Relaxed point defects in La2CaBa3Fe6O16 (P4mm)

Each is one defect in a periodic cell, named by the atoms that it adds and removes. Nearby atoms may have rearranged, and its site needn't be the most stable one. Unless it was free, the lattice is the bulk crystal's, which may come from another functional.

One interstitial O atom (Ba6Ca2Fe12La4O33), relaxed in r2SCAN+U with the lattice free:
57
Lattice="-0.0005 5.5779 0 5.5845 -0.0005 0.0021 -0.0089 -0.0002 -23.523" pbc="T T T"
O 1.436 1.444 -23.47
O 1.436 4.139 -23.469
O 4.141 1.446 -23.449
O 4.14 4.136 -23.447
La 2.775 2.79 -21.853
Ba -0.005 0.002 -21.555
O 2.781 0.004 -21.471
O 0.029 2.791 -21.473
Fe 2.791 0.003 -19.613
Fe 0.002 2.792 -19.617
O 1.405 1.405 -19.213
O 4.182 1.404 -19.224
O 1.404 4.179 -19.213
O 4.181 4.178 -19.226
La -0.002 0.003 -17.691
Ca 2.791 2.792 -17.728
O 1.395 1.401 -16.156
O 4.179 1.402 -16.167
O 1.395 4.182 -16.156
O 4.179 4.181 -16.166
Fe 2.79 0.003 -15.76
Fe 5.577 2.791 -15.757
O 2.8 0.003 -13.887
Ba 2.782 2.792 -13.879
O 5.568 2.79 -13.884
Ba 0 0.003 -13.763
Fe 2.791 0.003 -11.834
O 1.43 1.443 -11.755
Fe 5.566 2.792 -11.823
O 1.429 4.14 -11.758
O 4.135 1.449 -11.722
O 4.136 4.134 -11.725
La 2.723 2.794 -10.105
Ba 5.58 0.004 -9.828
O 2.781 5.574 -9.798
O 0.088 2.794 -9.695
Fe 2.806 0.002 -7.921
Fe 5.505 2.794 -7.805
O 1.528 1.304 -7.577
O 4.131 1.321 -7.59
O 1.524 4.281 -7.572
O 4.128 4.259 -7.586
Ca 2.692 2.792 -5.972
La 0.034 0.006 -5.934
O 0.135 2.786 -5.935
O 1.512 1.297 -4.288
O 4.13 1.314 -4.307
O 1.51 4.284 -4.288
O 4.13 4.268 -4.309
Fe 5.524 2.794 -4.06
Fe 2.811 0.002 -3.942
Ba 2.78 2.791 -2.086
O 5.581 2.792 -2.142
Ba 0.017 0.004 -1.982
O 2.822 0.001 -2.044
Fe 0.001 2.792 -0.069
Fe 2.802 0.002 -0.046
